Relaxed structures: I4/mcm Fe2B(101) on F-43m LiZnN(110)

2 cells of Fe2B(101) on 2 of LiZnN(110), with [010] along [001]; the film is strained by +4.0% and −4.3% in the plane and +0.2% along its normal. The learned potential PET-MAD placed the film on the substrate, for up to three pairs of terminations. DFT then relaxed up to 6 Å on each side of the interface, with the rest of the substrate held and the rest of the film rigid, and the same atoms of each slab alone.

The interface (14 B, 28 Fe, 26 Li, 26 N and 26 Zn atoms), relaxed in r2SCAN+rVV10:
120
Lattice="0 4.8597 0 -6.8727 0 0 0 0 46.08" pbc="T T F"
Li -3.439 0.002 6.64
Li -0.003 0.002 6.64
N -5.152 3.62 6.998
N -1.715 3.62 6.998
Zn -3.436 2.649 7.156
Zn 0 2.649 7.156
N -3.436 1.208 8.621
N 0 1.208 8.621
Zn -5.156 4.84 8.596
Zn -1.719 4.84 8.596
Li -5.154 2.38 8.734
Li -1.718 2.38 8.734
Li -3.437 0.005 10.354
Li -0.001 0.005 10.354
Zn -6.872 2.446 10.393
Zn -3.436 2.446 10.393
N -5.154 3.646 10.383
N -1.717 3.646 10.383
Zn -5.154 0 12.08
Zn -1.718 0 12.08
N -3.436 1.215 12.08
N 0 1.215 12.08
Li -5.154 2.43 12.08
Li -1.718 2.43 12.08
Li -3.436 0 13.798
Li 0 0 13.798
Zn -3.436 2.43 13.798
Zn 0 2.43 13.798
N -5.154 3.645 13.798
N -1.718 3.645 13.798
Zn -5.154 0 15.516
Zn -1.718 0 15.516
N -3.436 1.215 15.516
N 0 1.215 15.516
Li -5.154 2.43 15.516
Li -1.718 2.43 15.516
Li -3.436 0 17.234
Li 0 0 17.234
Zn -3.436 2.43 17.234
Zn 0 2.43 17.234
N -5.154 3.645 17.234
N -1.718 3.645 17.234
Zn -5.154 0 18.953
Zn -1.718 0 18.953
N -3.436 1.215 18.953
N 0 1.215 18.953
Li -5.154 2.43 18.953
Li -1.718 2.43 18.953
Li -3.436 0 20.671
Li 0 0 20.671
Zn -3.436 2.43 20.671
Zn 0 2.43 20.671
N -5.154 3.645 20.671
N -1.718 3.645 20.671
Zn -5.154 0 22.389
Zn -1.718 0 22.389
N -3.436 1.215 22.389
N 0 1.215 22.389
Li -5.154 2.43 22.389
Li -1.718 2.43 22.389
Li -0.01 0.011 24.076
Zn -6.86 2.449 24.111
Zn -3.415 2.418 24.081
N -5.131 3.631 24.077
N -1.703 3.644 24.115
Li -3.392 4.842 24.131
N -6.826 1.2 25.77
N -3.389 1.174 25.842
Li -5.037 2.359 25.805
Li -1.784 2.503 25.829
Zn -5.168 4.827 25.767
Zn -1.633 0.059 25.87
N -5.147 3.507 27.333
Zn -6.865 2.269 27.446
Li -3.481 4.521 27.423
N -1.604 3.72 27.559
Zn -3.294 2.096 27.786
Li -6.667 4.695 27.769
Fe -5.183 3.058 29.148
Fe -1.814 0.429 29.15
B -6.666 1.423 29.53
Fe -1.222 3.017 29.499
Fe -4.553 0.631 29.666
B -3.291 3.877 29.71
Fe -6.62 4.576 30.74
Fe -3.148 2.166 30.78
B -1.047 1.41 30.911
B -4.536 3.83 31.05
Fe -5.943 2.225 31.324
Fe -2.479 4.681 31.376
Fe -4.623 0.582 32.405
Fe -1.174 2.995 32.386
B -6.045 3.833 32.719
B -2.637 1.413 32.764
Fe -0.524 0.614 32.913
Fe -3.966 3.042 32.945
Fe -6.011 2.178 34.037
Fe -2.563 4.61 34.045
B -3.963 1.391 34.307
B -0.527 3.821 34.307
Fe -1.908 2.203 34.577
Fe -5.344 4.633 34.577
Fe -0.55 0.579 35.664
Fe -3.987 3.009 35.664
B -5.368 1.391 35.934
B -1.932 3.821 35.934
Fe -3.313 0.579 36.205
Fe -6.749 3.009 36.205
Fe -1.956 2.203 37.292
Fe -5.392 4.633 37.292
B -6.773 1.391 37.562
B -3.337 3.821 37.562
Fe -4.718 2.203 37.832
Fe -1.281 4.633 37.832
Fe -3.361 0.579 38.92
Fe -6.797 3.009 38.92
B -1.305 1.391 39.19
B -4.742 3.821 39.19
Fe -6.123 0.579 39.46
Fe -2.687 3.009 39.46

The strained slab of I4/mcm Fe2B(101) alone (14 B and 28 Fe atoms), relaxed in r2SCAN+rVV10:
42
Lattice="0 4.8597 0 -6.8727 0 0 0 0 24" pbc="T T F"
Fe -1.797 0.549 6.886
Fe -5.233 2.979 6.886
B -6.645 1.392 7.243
B -3.208 3.822 7.243
Fe -4.511 0.587 7.333
Fe -1.075 3.017 7.333
Fe -3.095 2.146 8.445
Fe -6.531 4.576 8.445
B -0.986 1.396 8.678
B -4.422 3.826 8.678
Fe -5.861 2.227 9.039
Fe -2.424 4.656 9.039
Fe -4.558 0.562 10.095
Fe -1.122 2.992 10.095
B -2.571 1.401 10.438
B -6.007 3.831 10.438
Fe -0.476 0.606 10.62
Fe -3.913 3.036 10.62
Fe -5.949 2.172 11.737
Fe -2.512 4.602 11.737
B -3.906 1.385 12
B -0.47 3.815 12
Fe -1.851 2.197 12.27
Fe -5.287 4.627 12.27
Fe -0.494 0.573 13.358
Fe -3.93 3.003 13.358
B -5.311 1.385 13.628
B -1.875 3.815 13.628
Fe -3.256 0.573 13.898
Fe -6.692 3.003 13.898
Fe -1.899 2.197 14.985
Fe -5.335 4.627 14.985
B -6.716 1.385 15.255
B -3.28 3.815 15.255
Fe -4.661 2.197 15.525
Fe -1.225 4.627 15.525
Fe -3.304 0.573 16.613
Fe -6.74 3.003 16.613
B -1.249 1.385 16.883
B -4.685 3.815 16.883
Fe -6.066 0.573 17.153
Fe -2.63 3.003 17.153
